Relaxed structures: P-3m1 MgI2(0001) on Fm-3m Mg2Sn(111)

4 cells of MgI2(0001) on 3 of Mg2Sn(111), with [2-1-10] along [1-21]; the film is strained by −0.7% and −0.7% in the plane and +0.6% along its normal. The learned potential PET-MAD placed the film on the substrate, for up to three pairs of terminations. DFT then relaxed up to 6 Å on each side of the interface, with the rest of the substrate held and the rest of the film rigid, and the same atoms of each slab alone.

The interface (24 I, 48 Mg and 18 Sn atoms), relaxed in r2SCAN+rVV10:
90
Lattice="0 8.2516 0 -7.1461 -4.1258 0 0 0 56" pbc="T T F"
Mg -4.762 -0.001 7.402
Mg -7.144 4.125 7.402
Mg -2.38 4.125 7.402
Sn -2.382 1.374 8.052
Sn -4.764 5.499 8.052
Sn 0 5.499 8.052
Mg -7.143 -1.377 9.14
Mg -4.761 2.749 9.14
Mg -2.379 6.875 9.14
Mg -7.143 1.374 11.024
Mg -2.379 1.374 11.024
Mg -4.761 5.5 11.024
Sn -2.382 -1.375 12.03
Sn -4.764 2.75 12.03
Sn 0 2.751 12.03
Mg -4.764 0 13.002
Mg 0 0 13.002
Mg -2.382 4.126 13.002
Mg -2.382 -1.375 14.947
Mg -4.764 2.75 14.947
Mg 0 2.751 14.947
Sn -4.764 0 15.92
Sn 0 0 15.92
Sn -2.382 4.126 15.92
Mg -4.764 -2.751 16.892
Mg -2.382 1.375 16.892
Mg 0 5.501 16.892
Mg -4.764 0 18.837
Mg 0 0 18.837
Mg -2.382 4.126 18.837
Sn -4.764 -2.751 19.81
Sn -2.382 1.375 19.81
Sn 0 5.501 19.81
Mg -2.382 -1.375 20.782
Mg -4.764 2.75 20.782
Mg 0 2.751 20.782
Mg -4.764 -2.751 22.727
Mg -2.382 1.375 22.727
Mg 0 5.501 22.727
Sn -2.382 -1.375 23.7
Sn -4.764 2.75 23.7
Sn 0 2.75 23.7
Mg -4.761 0.001 24.698
Mg -7.139 4.121 24.698
Mg -2.383 4.121 24.696
Mg -2.389 -1.37 26.59
Mg -4.762 2.746 26.579
Mg -0.007 2.741 26.589
Sn -4.76 0.004 27.669
Sn -7.139 4.118 27.669
Sn -2.391 4.112 27.665
Mg -7.143 1.367 28.279
Mg -2.373 1.359 28.35
Mg -4.763 5.501 28.311
I -5.386 -1.565 31.672
I -1.836 0.538 31.665
I -5.374 2.585 31.661
I -1.79 4.672 31.716
Mg -6.559 -3.606 33.345
Mg -3.009 -1.546 33.373
Mg -6.575 0.545 33.371
Mg -3.006 2.592 33.366
I -4.199 0.519 35.036
I -0.613 2.584 35.026
I -4.189 4.646 35.048
I -0.617 6.745 35.039
I -5.389 -1.54 38.581
I -1.816 0.523 38.581
I -5.389 2.586 38.581
I -1.816 4.648 38.581
Mg -6.58 -3.603 40.256
Mg -3.007 -1.54 40.256
Mg -6.58 0.523 40.256
Mg -3.007 2.586 40.256
I -4.198 0.523 41.932
I -0.625 2.585 41.932
I -4.198 4.648 41.932
I -0.625 6.711 41.932
I -5.393 -1.547 45.455
I -1.819 0.516 45.455
I -5.393 2.579 45.455
I -1.819 4.642 45.455
Mg -6.584 -3.61 47.125
Mg -3.011 -1.548 47.125
Mg -6.584 0.515 47.125
Mg -3.011 2.578 47.125
I -4.201 0.517 48.788
I -0.628 2.58 48.788
I -4.201 4.643 48.788
I -0.628 6.706 48.788

The strained slab of P-3m1 MgI2(0001) alone (24 I and 12 Mg atoms), relaxed in r2SCAN+rVV10:
36
Lattice="0 8.2516 0 -7.1461 -4.1258 0 0 0 30.24" pbc="T T F"
I -5.405 -1.547 6.589
I -1.832 0.516 6.589
I -5.405 2.579 6.589
I -1.832 4.642 6.589
Mg -6.596 -3.608 8.258
Mg -3.023 -1.545 8.258
Mg -6.596 0.518 8.258
Mg -3.023 2.581 8.258
I -4.215 0.517 9.928
I -0.641 2.579 9.928
I -4.215 4.642 9.928
I -0.641 6.705 9.928
I -5.405 -1.545 13.445
I -1.832 0.518 13.445
I -5.405 2.581 13.445
I -1.832 4.644 13.445
Mg -6.596 -3.608 15.12
Mg -3.023 -1.545 15.12
Mg -6.596 0.518 15.12
Mg -3.023 2.581 15.12
I -4.214 0.518 16.796
I -0.641 2.581 16.796
I -4.214 4.644 16.796
I -0.641 6.707 16.796
I -5.408 -1.551 20.318
I -1.835 0.511 20.318
I -5.408 2.574 20.318
I -1.835 4.637 20.318
Mg -6.6 -3.615 21.989
Mg -3.027 -1.552 21.989
Mg -6.6 0.511 21.989
Mg -3.027 2.574 21.989
I -4.217 0.512 23.651
I -0.644 2.575 23.651
I -4.217 4.638 23.651
I -0.644 6.701 23.651
